Relaxed surfaces of BeP2 (C2/c)

Miller indices refer to the conventional cell with roughly a = 10.0 Å, b = 10.0 Å, c = 7.9 Å, beta = 108.5°. A slab's termination, or an adsorbate's site, needn't be the most stable one. Unless it was free, the lattice is the bulk crystal's, which may come from another functional.

A (11-1) slab (16 Be and 32 P atoms), relaxed in RPBE:
48
Lattice="7.172 0 0 -1.7883 9.3051 0 0 0 23.2251" pbc="T T F"
P -0.939 5.749 6.646
P 2.729 5.721 6.646
P 4.471 8.834 6.66
Be 0.899 8.748 7.279
Be 0.881 2.654 7.369
Be 4.492 2.663 7.37
P 0.902 6.678 7.491
Be 4.474 6.805 7.515
P 0.856 0.525 7.575
P 4.511 0.539 7.599
P 2.679 3.718 7.582
P 6.281 3.747 7.564
Be 0.902 6.697 9.667
P 4.475 6.725 9.681
P 0.876 0.503 9.823
P 2.724 3.592 9.849
P 6.245 3.605 9.839
P 4.501 0.54 9.853
Be 2.661 1.488 10.496
Be 6.302 1.511 10.527
P 0.9 4.697 10.52
Be 4.482 4.743 10.534
P -0.868 7.697 10.512
P 2.66 7.722 10.532
P 2.724 1.583 12.693
P 6.251 1.608 12.713
Be 0.902 4.562 12.691
P 4.483 4.608 12.705
Be -0.919 7.794 12.698
Be 2.723 7.817 12.729
P -0.862 5.7 13.387
P 2.66 5.713 13.376
P 0.883 8.765 13.372
P 4.508 8.803 13.402
P 0.908 2.58 13.544
Be 4.481 2.608 13.559
P 2.705 5.587 15.643
P 0.873 8.766 15.626
Be 0.909 2.5 15.711
P 4.482 2.627 15.735
P -0.897 5.558 15.661
P 4.527 8.78 15.65
Be 4.484 0.557 15.946
Be 0.892 6.642 15.855
Be 4.503 6.651 15.857
P 0.913 0.471 16.565
P 2.655 3.585 16.579
P 6.323 3.556 16.579

A (11-1) slab with H added as an adsorbate (16 Be, 1 H and 32 P atoms, net moment 0.1 μB), relaxed in RPBE with the first 30 atoms held:
49
Lattice="7.172 0 0 -1.7883 9.3051 0 0 0 23.2251" pbc="T T F"
P -0.939 5.749 5.396
P 2.729 5.721 5.396
P 4.471 8.834 5.41
Be 0.899 8.748 6.029
Be 0.881 2.654 6.119
Be 4.492 2.663 6.12
P 0.902 6.678 6.241
P 0.856 0.525 6.325
P 4.511 0.539 6.349
P 2.679 3.718 6.332
P 6.281 3.747 6.314
Be 4.474 6.805 6.265
Be 0.902 6.697 8.417
P 4.475 6.725 8.431
P 0.876 0.503 8.573
P 4.501 0.54 8.603
P 2.724 3.592 8.599
P 6.245 3.605 8.589
Be 2.661 1.488 9.246
Be 6.302 1.511 9.277
P 0.9 4.697 9.27
Be 4.482 4.743 9.284
P -0.868 7.697 9.262
P 2.66 7.722 9.282
P 2.724 1.583 11.443
Be 0.902 4.562 11.441
Be -0.919 7.794 11.448
P 6.251 1.608 11.463
P 4.483 4.608 11.455
Be 2.723 7.817 11.479
P -0.857 5.712 12.143
P 2.647 5.716 12.131
P 0.883 8.747 12.14
P 4.511 8.801 12.151
P 0.914 2.587 12.262
Be 4.475 2.617 12.258
Be 1 2.474 14.415
P 2.693 5.637 14.384
P -0.896 5.701 14.393
P 0.88 8.781 14.382
P 4.536 8.813 14.392
P 4.392 2.606 14.451
Be 0.918 6.689 14.574
Be 4.465 6.705 14.58
Be 4.488 0.546 14.692
P 6.326 3.552 15.024
P 0.924 0.502 15.328
P 2.646 3.643 15.352
H 6.189 3.775 16.427

A (11-1) slab with H added as an adsorbate (16 Be, 1 H and 32 P atoms, net moment 1 μB), relaxed in RPBE with the first 30 atoms held:
49
Lattice="7.172 0 0 -1.7883 9.3051 0 0 0 23.2251" pbc="T T F"
P -0.939 5.749 5.396
P 2.729 5.721 5.396
P 4.471 8.834 5.41
Be 0.899 8.748 6.029
Be 0.881 2.654 6.119
Be 4.492 2.663 6.12
P 0.902 6.678 6.241
P 0.856 0.525 6.325
P 4.511 0.539 6.349
P 2.679 3.718 6.332
P 6.281 3.747 6.314
Be 4.474 6.805 6.265
Be 0.902 6.697 8.417
P 4.475 6.725 8.431
P 0.876 0.503 8.573
P 4.501 0.54 8.603
P 2.724 3.592 8.599
P 6.245 3.605 8.589
Be 2.661 1.488 9.246
Be 6.302 1.511 9.277
P 0.9 4.697 9.27
Be 4.482 4.743 9.284
P -0.868 7.697 9.262
P 2.66 7.722 9.282
P 2.724 1.583 11.443
Be 0.902 4.562 11.441
Be -0.919 7.794 11.448
P 6.251 1.608 11.463
P 4.483 4.608 11.455
Be 2.723 7.817 11.479
P -0.863 5.696 12.138
P 2.662 5.707 12.126
P 0.881 8.763 12.147
P 4.506 8.799 12.155
P 0.91 2.586 12.269
Be 4.48 2.606 12.255
Be 0.909 2.504 14.435
P -0.85 5.651 14.397
P 2.669 5.68 14.375
P 0.876 8.743 14.393
P 4.534 8.804 14.401
P 4.477 2.652 14.466
Be 4.507 6.664 14.61
Be 4.467 0.556 14.697
Be 0.906 6.679 15.117
P 2.649 3.631 15.187
P 6.326 3.598 15.176
P 0.926 0.501 15.285
H 0.949 6.715 16.494

A (11-1) slab with H added as an adsorbate (16 Be, 1 H and 32 P atoms, net moment 0.3 μB), relaxed in RPBE with the first 30 atoms held:
49
Lattice="7.172 0 0 -1.7883 9.3051 0 0 0 23.2251" pbc="T T F"
P -0.939 5.749 5.396
P 2.729 5.721 5.396
P 4.471 8.834 5.41
Be 0.899 8.748 6.029
Be 0.881 2.654 6.119
Be 4.492 2.663 6.12
P 0.902 6.678 6.241
P 0.856 0.525 6.325
P 4.511 0.539 6.349
P 2.679 3.718 6.332
P 6.281 3.747 6.314
Be 4.474 6.805 6.265
Be 0.902 6.697 8.417
P 4.475 6.725 8.431
P 0.876 0.503 8.573
P 4.501 0.54 8.603
P 2.724 3.592 8.599
P 6.245 3.605 8.589
Be 2.661 1.488 9.246
Be 6.302 1.511 9.277
P 0.9 4.697 9.27
Be 4.482 4.743 9.284
P -0.868 7.697 9.262
P 2.66 7.722 9.282
P 2.724 1.583 11.443
Be 0.902 4.562 11.441
Be -0.919 7.794 11.448
P 6.251 1.608 11.463
P 4.483 4.608 11.455
Be 2.723 7.817 11.479
P -0.853 5.705 12.143
P 2.654 5.72 12.14
P 0.887 8.753 12.137
P 0.898 2.581 12.243
P 4.518 8.798 12.157
Be 4.493 2.624 12.278
H 2.063 3.186 14.202
Be 0.643 2.364 14.368
P -0.848 5.609 14.399
P 2.748 5.735 14.386
P 0.902 8.798 14.378
P 4.552 8.802 14.396
P 4.597 2.634 14.465
Be 0.914 6.698 14.571
Be 4.575 6.704 14.589
Be 4.515 0.567 14.71
P 0.926 0.487 15.338
P 6.358 3.613 15.369
P 2.819 3.704 15.353
